Relaxed structures from a DFT study of the gas-phase silylation Ir(EtCp)(chd) + SiH4 → Ir(SiH3)(chd) + EtCpH; EtCpH: 1-ethylcyclopentadiene, chd: 1,3-cyclohexadiene

They can include metastable forms and fragments. Learned potentials proposed many of the starting structures.

A free molecule (6 C, 11 H, 1 Ir and 1 Si atoms, singlet), relaxed in ωB97X-D3(BJ):
19
pbc="F F F"
Ir 0.432 -0.537 1.227
C 2 0.468 0.06
H 2.957 0.814 0.461
C 1.829 -0.824 -0.445
H 2.643 -1.554 -0.465
C 0.425 -1.156 -0.713
H 0.216 -2.216 -0.907
C -0.395 -0.176 -1.545
H -1.453 -0.475 -1.488
H -0.096 -0.247 -2.606
C -0.206 1.249 -0.989
H -1.168 1.663 -0.654
H 0.196 1.939 -1.751
C 0.738 1.2 0.209
H 0.791 2.128 0.793
Si -1.798 -0.566 2.052
H -2.309 -1.929 2.421
H -2.019 0.26 3.287
H -2.783 -0.04 1.053

The products' complex (13 C, 21 H, 1 Ir and 1 Si atoms, singlet), relaxed in ωB97X-D3(BJ):
36
pbc="F F F"
Ir 0.373 -0.119 -0.494
C -0.578 -1.153 3.087
H -1.181 -1 3.995
H -0.057 -0.209 2.864
H 0.186 -1.912 3.323
C -1.454 -1.579 1.914
H -2.277 -0.859 1.774
H -1.937 -2.549 2.14
C -0.727 -1.714 0.603
C -1.423 -2.246 -0.65
H -1.625 -3.335 -0.601
C -0.302 -1.873 -1.612
H -0.401 -1.903 -2.699
C 0.938 -2.144 -0.943
H 1.906 -2.353 -1.399
C 0.665 -2.036 0.467
H 1.396 -2.136 1.268
C 1.974 0.933 0.492
H 2.546 0.446 1.285
C 2.3 0.764 -0.888
H 3.134 0.134 -1.208
C 1.331 1.331 -1.792
H 1.45 1.063 -2.847
C 0.878 2.763 -1.537
H 1.677 3.453 -1.861
H 0.001 2.984 -2.162
C 0.549 2.958 -0.048
H 1.199 3.727 0.405
H -0.485 3.307 0.081
C 0.743 1.65 0.712
H 0.372 1.66 1.743
Si -1.772 0.761 -1.035
H -2.81 0.489 0.011
H -2.373 -1.737 -0.862
H -2.36 0.2 -2.292
H -1.855 2.234 -1.236
